Relaxed structures: Fm-3m HfN(100) on I4/mmm Rb2HgO2(001)

9 cells of HfN(100) on 5 of Rb2HgO2(001), with [01-1] along [2-10]; the film is strained by −4.6% and −4.6% in the plane and +1.5% along its normal. The learned potential PET-MAD placed the film on the substrate, for up to three pairs of terminations. DFT then relaxed up to 6 Å on each side of the interface, with the rest of the substrate held and the rest of the film rigid, and the same atoms of each slab alone.

The interface (54 Hf, 15 Hg, 54 N, 30 O and 30 Rb atoms), relaxed in r2SCAN+rVV10:
183
Lattice="4.0872 8.1744 0 -8.1744 4.0872 0 0 0 48" pbc="T T F"
Rb -2.037 2.052 6.881
Rb -6.124 6.139 6.881
Rb -2.037 6.139 6.881
Rb 2.05 6.139 6.881
Rb -2.037 10.226 6.881
O -8.166 4.098 7.382
O -4.078 4.098 7.382
O 0.009 4.098 7.382
O -4.079 8.185 7.382
O 0.009 8.185 7.382
Hg 0.004 0.006 9.351
Hg -4.083 4.093 9.351
Hg 0.004 4.093 9.351
Hg -4.083 8.18 9.351
Hg 0.004 8.18 9.351
O 0 0 11.32
O -4.087 4.087 11.32
O 0 4.087 11.32
O -4.087 8.174 11.32
O 0 8.174 11.32
Rb -2.044 2.044 11.723
Rb -6.131 6.131 11.723
Rb -2.044 6.131 11.723
Rb 2.044 6.131 11.723
Rb -2.044 10.218 11.723
Rb 0 0 14.081
Rb -4.087 4.087 14.081
Rb 0 4.087 14.081
Rb -4.087 8.174 14.081
Rb 0 8.174 14.081
O -2.044 2.044 14.484
O -6.131 6.131 14.484
O -2.044 6.131 14.484
O 2.044 6.131 14.484
O -2.044 10.218 14.484
Hg -2.044 2.044 16.468
Hg -6.131 6.131 16.468
Hg -2.044 6.131 16.468
Hg 2.044 6.131 16.468
Hg -2.044 10.218 16.468
O -2.044 2.044 18.452
O -6.131 6.131 18.452
O -2.044 6.131 18.452
O 2.044 6.131 18.452
O -2.044 10.218 18.452
Rb 0 0 18.854
Rb -4.087 4.087 18.854
Rb 0 4.087 18.854
Rb -4.087 8.174 18.854
Rb 0 8.174 18.854
Rb -2.044 2.044 21.213
Rb -6.131 6.131 21.213
Rb -2.044 6.131 21.213
Rb 2.044 6.131 21.213
Rb -2.044 10.218 21.213
O -4.187 3.976 21.539
O 0.071 4.142 21.521
O 0.161 8.211 21.475
O -4.124 7.963 21.713
O 0.254 1.27 23.485
Hg -4.203 3.973 23.512
Hg 0.145 4.103 23.498
Hg -0.624 8.164 23.5
Hg -3.893 8.982 23.479
Hg -3.874 11.589 23.941
O -4.189 4.017 25.474
O 0.199 4.137 25.485
Rb -1.672 1.963 25.601
Rb -2.089 5.755 25.832
Rb -5.937 6.294 25.753
Rb 1.534 6.525 25.942
Rb -1.766 10.034 26.27
O -3.437 7.691 27.133
O 3.773 7.671 27.098
O 0.617 8.877 27.206
Hf 3.569 7.64 28.94
Hf -3.32 7.641 28.973
Hf 0.769 8.981 29.041
N -1.256 1.478 29.505
N -3.987 2.85 29.544
N 0.114 4.228 29.462
N -2.617 5.599 29.495
N -5.33 6.954 29.541
N 1.494 6.953 29.507
Hf 0.782 2.179 29.637
Hf -1.933 3.529 29.624
N -6.7 4.216 29.561
Hf -4.65 4.909 29.648
Hf 2.163 4.915 29.645
Hf -0.578 6.274 29.64
N -1.279 8.308 29.588
N -3.973 9.68 29.577
Hf -1.94 10.345 29.73
N 0.786 2.184 31.699
N -1.926 3.54 31.685
N -4.659 4.896 31.722
N 2.148 4.911 31.716
N -0.561 6.265 31.706
N -3.292 7.637 31.845
N 3.522 7.624 31.822
N 0.786 8.99 31.797
N -1.931 10.355 31.787
Hf -1.273 1.452 31.933
Hf 1.498 6.991 31.912
Hf -1.249 8.305 31.922
Hf -3.982 9.675 31.921
Hf -3.96 2.826 31.961
Hf -6.735 4.216 31.959
Hf 0.115 4.23 31.98
Hf -2.619 5.617 31.956
Hf -5.31 6.961 31.955
Hf 0.796 2.179 34.074
Hf -1.932 3.542 34.075
Hf -4.656 4.904 34.075
Hf 2.15 4.904 34.057
Hf -0.564 6.262 34.057
Hf 3.518 7.631 34.142
Hf 0.794 8.991 34.133
Hf -1.926 10.361 34.059
Hf -3.294 7.628 34.16
N -1.25 1.496 34.288
N -3.973 2.859 34.31
N -6.702 4.222 34.311
N 0.111 4.22 34.311
N -2.614 5.591 34.298
N -5.33 6.951 34.302
N 1.478 6.952 34.291
N -1.253 8.309 34.296
N -3.974 9.671 34.294
Hf -1.249 1.499 36.499
N 0.794 2.18 36.499
Hf -3.974 2.861 36.499
N -1.93 3.542 36.499
Hf -6.699 4.223 36.499
Hf 0.113 4.223 36.499
N -4.655 4.904 36.499
N 2.157 4.904 36.499
Hf -2.612 5.586 36.499
N -0.568 6.267 36.499
Hf -5.336 6.948 36.499
Hf 1.476 6.948 36.499
N -3.293 7.629 36.499
N 3.519 7.629 36.499
Hf -1.249 8.31 36.499
N 0.794 8.992 36.499
Hf -3.974 9.673 36.499
N -1.93 10.354 36.499
N -1.248 1.498 38.791
Hf 0.794 2.179 38.791
N -3.973 2.86 38.791
Hf -1.93 3.542 38.791
N -6.697 4.223 38.791
N 0.115 4.223 38.791
Hf -4.655 4.904 38.791
Hf 2.157 4.904 38.791
N -2.61 5.585 38.791
Hf -0.568 6.266 38.791
N -5.335 6.947 38.791
N 1.477 6.947 38.791
Hf -3.293 7.629 38.791
Hf 3.519 7.629 38.791
N -1.248 8.31 38.791
Hf 0.795 8.991 38.791
N -3.973 9.672 38.791
Hf -1.93 10.354 38.791
Hf -1.247 1.499 40.978
Hf -3.971 2.861 40.978
Hf -6.696 4.224 40.978
Hf 0.116 4.224 40.978
Hf -2.609 5.586 40.978
Hf -5.334 6.949 40.978
Hf 1.478 6.949 40.978
Hf -1.247 8.311 40.978
Hf -3.971 9.674 40.978
N 0.797 2.18 41.233
N -1.928 3.542 41.233
N -4.652 4.905 41.233
N 2.159 4.905 41.233
N -0.565 6.267 41.233
N -3.29 7.629 41.233
N 3.522 7.629 41.233
N 0.797 8.992 41.233
N -1.928 10.354 41.233

The strained slab of Fm-3m HfN(100) alone (54 Hf and 54 N atoms), relaxed in r2SCAN+rVV10:
108
Lattice="4.0872 8.1744 0 -8.1744 4.0872 0 0 0 25.6" pbc="T T F"
N -1.241 1.499 6.949
N -3.966 2.861 6.949
N -6.691 4.223 6.949
N 0.121 4.223 6.949
N -2.603 5.586 6.949
N -5.328 6.948 6.949
N 1.484 6.948 6.949
N -1.241 8.311 6.949
N -3.966 9.673 6.949
Hf 0.802 2.18 7.177
Hf -1.922 3.542 7.177
Hf -4.647 4.905 7.177
Hf 2.165 4.905 7.177
Hf -0.56 6.267 7.177
Hf -3.285 7.63 7.177
Hf 3.527 7.629 7.177
Hf 0.802 8.992 7.177
Hf -1.922 10.354 7.177
Hf -1.241 1.499 9.372
N 0.802 2.18 9.371
Hf -3.966 2.861 9.371
N -1.922 3.542 9.371
Hf -6.691 4.223 9.372
Hf 0.121 4.223 9.372
N -4.647 4.905 9.371
N 2.165 4.905 9.371
Hf -2.604 5.586 9.372
N -0.56 6.267 9.371
Hf -5.328 6.948 9.372
Hf 1.484 6.948 9.372
N -3.285 7.629 9.371
N 3.527 7.63 9.371
Hf -1.241 8.311 9.372
N 0.802 8.992 9.371
Hf -3.966 9.673 9.372
N -1.922 10.354 9.371
Hf 0.803 2.18 11.626
Hf -1.922 3.543 11.626
Hf -4.647 4.905 11.626
Hf 2.165 4.905 11.626
Hf -0.56 6.267 11.626
Hf -3.284 7.63 11.626
Hf 3.528 7.63 11.626
Hf 0.803 8.992 11.626
Hf -1.922 10.354 11.626
N -1.241 1.499 11.68
N -3.966 2.861 11.68
N -6.69 4.224 11.68
N 0.122 4.224 11.68
N -2.603 5.586 11.68
N -5.328 6.949 11.68
N 1.484 6.949 11.68
N -1.241 8.311 11.68
N -3.966 9.673 11.68
Hf -1.241 1.499 13.943
N 0.803 2.18 13.943
Hf -3.965 2.861 13.943
N -1.922 3.543 13.943
Hf -6.69 4.224 13.943
Hf 0.122 4.224 13.943
N -4.647 4.905 13.943
N 2.165 4.905 13.943
Hf -2.603 5.586 13.943
N -0.56 6.267 13.943
Hf -5.328 6.949 13.943
Hf 1.484 6.949 13.943
N -3.284 7.63 13.943
N 3.528 7.63 13.943
Hf -1.241 8.311 13.943
N 0.803 8.992 13.943
Hf -3.966 9.673 13.943
N -1.922 10.354 13.943
N -1.239 1.498 16.235
Hf 0.803 2.18 16.235
N -3.964 2.861 16.235
Hf -1.922 3.542 16.235
N -6.689 4.223 16.235
N 0.123 4.223 16.235
Hf -4.647 4.904 16.235
Hf 2.165 4.904 16.235
N -2.602 5.586 16.235
Hf -0.559 6.267 16.235
N -5.327 6.948 16.235
N 1.486 6.948 16.235
Hf -3.284 7.629 16.235
Hf 3.528 7.629 16.235
N -1.239 8.31 16.235
Hf 0.803 8.992 16.235
N -3.964 9.673 16.235
Hf -1.922 10.354 16.235
Hf -1.238 1.5 18.422
Hf -3.963 2.862 18.422
Hf -6.688 4.224 18.422
Hf 0.124 4.224 18.422
Hf -2.601 5.587 18.422
Hf -5.325 6.949 18.422
Hf 1.487 6.949 18.422
Hf -1.238 8.312 18.422
Hf -3.963 9.674 18.422
N 0.806 2.18 18.676
N -1.919 3.543 18.676
N -4.644 4.905 18.676
N 2.168 4.905 18.676
N -0.557 6.267 18.676
N -3.282 7.63 18.676
N 3.53 7.63 18.676
N 0.806 8.992 18.676
N -1.919 10.355 18.676
